Relaxed surfaces of YAgSn2 (P4/mmm)

Miller indices refer to the conventional cell with roughly a = 4.5 Å, c = 4.5 Å. A slab's termination, or an adsorbate's site, needn't be the most stable one. Unless it was free, the lattice is the bulk crystal's, which may come from another functional.

A (111) slab (4 Ag, 8 Sn and 4 Y atoms), relaxed in RPBE with the first 8 atoms held:
16
Lattice="6.4792 0 0 3.0439 5.7196 0 0 0 23.3018" pbc="T T F"
Ag 1.718 1.032 10.317
Sn 4.957 1.032 10.317
Sn 3.24 3.891 10.317
Y 6.479 3.891 10.317
Y 3.435 2.063 12.985
Sn 6.675 2.063 12.985
Sn 4.957 4.923 12.985
Ag 8.197 4.923 12.985
Sn 3.365 0.127 7.509
Sn 1.693 2.911 7.509
Ag 4.889 2.936 7.666
Y 0.119 0.071 7.799
Y 0.272 0.164 15.503
Ag 5.026 3.018 15.636
Sn 3.506 0.108 15.793
Sn 1.742 3.044 15.793

A (111) slab (4 Ag, 8 Sn and 4 Y atoms), relaxed in RPBE with the first 8 atoms held:
16
Lattice="6.4792 0 0 3.0439 5.7196 0 0 0 23.3018" pbc="T T F"
Sn 3.365 0.127 6.259
Sn 1.693 2.911 6.259
Ag 4.889 2.936 6.416
Y 0.119 0.071 6.549
Ag 1.718 1.032 9.067
Sn 4.957 1.032 9.067
Sn 3.24 3.891 9.067
Y 6.479 3.891 9.067
Y 3.495 2.099 11.748
Sn 6.729 2.077 11.748
Sn 4.995 4.965 11.748
Ag 8.083 4.855 11.869
Y 0.313 0.188 14.264
Ag 5.061 3.039 14.403
Sn 3.551 0.14 14.567
Sn 1.792 3.069 14.567

A (111) slab with H added as an adsorbate (4 Ag, 1 H, 8 Sn and 4 Y atoms), relaxed in RPBE with the first 8 atoms held:
17
Lattice="6.4792 0 0 3.0439 5.7196 0 0 0 23.3018" pbc="T T F"
Sn 3.365 0.127 6.259
Sn 1.693 2.911 6.259
Ag 4.889 2.936 6.416
Y 0.119 0.071 6.549
Ag 1.718 1.032 9.067
Sn 4.957 1.032 9.067
Sn 3.24 3.891 9.067
Y 6.479 3.891 9.067
Sn 4.761 5.175 11.623
Y 3.486 2.141 11.716
Ag 8.205 4.972 11.758
Sn 6.69 2.436 11.94
Y 0.215 0.378 14.346
Sn 6.488 5.694 14.254
Sn 1.971 3.11 14.628
Ag 4.989 3.15 14.558
H 5.54 1.717 15.608

A (111) slab with H added as an adsorbate (4 Ag, 1 H, 8 Sn and 4 Y atoms), relaxed in RPBE with the first 8 atoms held:
17
Lattice="6.4792 0 0 3.0439 5.7196 0 0 0 23.3018" pbc="T T F"
Sn 3.365 0.127 6.259
Sn 1.693 2.911 6.259
Ag 4.889 2.936 6.416
Y 0.119 0.071 6.549
Ag 1.718 1.032 9.067
Sn 4.957 1.032 9.067
Sn 3.24 3.891 9.067
Y 6.479 3.891 9.067
Ag 8.31 4.772 11.61
Sn 4.886 4.95 11.717
Y 3.562 1.943 11.828
Sn 6.776 2.237 11.762
H 4.513 0.298 13.148
Y 6.579 0.304 14.2
Ag 5.152 3.421 14.4
Sn 1.779 3.06 14.555
Sn 3.411 0.388 15.003

A (111) slab (4 Ag, 8 Sn and 4 Y atoms), relaxed in RPBE with the first 8 atoms held:
16
Lattice="6.4792 0 0 3.0439 5.7196 0 0 0 23.3018" pbc="T T F"
Sn 3.365 0.127 6.259
Sn 1.693 2.911 6.259
Ag 4.889 2.936 6.416
Y 0.119 0.071 6.549
Ag 1.718 1.032 9.067
Sn 4.957 1.032 9.067
Sn 3.24 3.891 9.067
Y 6.479 3.891 9.067
Y 3.474 2.184 11.743
Sn 4.87 5.123 11.651
Ag 8.11 4.988 11.78
Sn 6.703 2.331 11.873
Y 0.276 0.289 14.257
Ag 5.014 3.208 14.345
Sn 3.517 0.106 14.39
Sn 1.866 3.082 14.663

A (111) slab with CO added as an adsorbate (4 Ag, 1 C, 1 O, 8 Sn and 4 Y atoms), relaxed in RPBE with the first 8 atoms held:
18
Lattice="6.4792 0 0 3.0439 5.7196 0 0 0 23.3018" pbc="T T F"
Sn 3.365 0.127 6.259
Sn 1.693 2.911 6.259
Ag 4.889 2.936 6.416
Y 0.119 0.071 6.549
Ag 1.718 1.032 9.067
Sn 4.957 1.032 9.067
Sn 3.24 3.891 9.067
Y 6.479 3.891 9.067
Y 3.502 2.101 11.736
Sn 6.745 2.101 11.722
Sn 5.022 4.965 11.722
Ag 8.141 4.886 11.761
Y 0.33 0.198 14.267
Ag 5.097 3.062 14.325
Sn 3.562 0.122 14.493
Sn 1.779 3.087 14.495
C 0.713 0.401 16.7
O 0.894 0.497 17.834

A (111) slab (4 Ag, 8 Sn and 4 Y atoms), relaxed in RPBE with the first 8 atoms held:
16
Lattice="6.4792 0 0 3.0439 5.7196 0 0 0 23.3018" pbc="T T F"
Sn 3.365 0.127 6.259
Sn 1.693 2.911 6.259
Ag 4.889 2.936 6.416
Y 0.119 0.071 6.549
Ag 1.718 1.032 9.067
Sn 4.957 1.032 9.067
Sn 3.24 3.891 9.067
Y 6.479 3.891 9.067
Y 3.52 2.113 11.739
Sn 6.756 2.105 11.732
Sn 5.031 4.976 11.734
Ag 8.119 4.876 11.824
Y 0.341 0.209 14.242
Ag 5.133 3.09 14.339
Sn 3.573 0.158 14.514
Sn 1.811 3.088 14.51
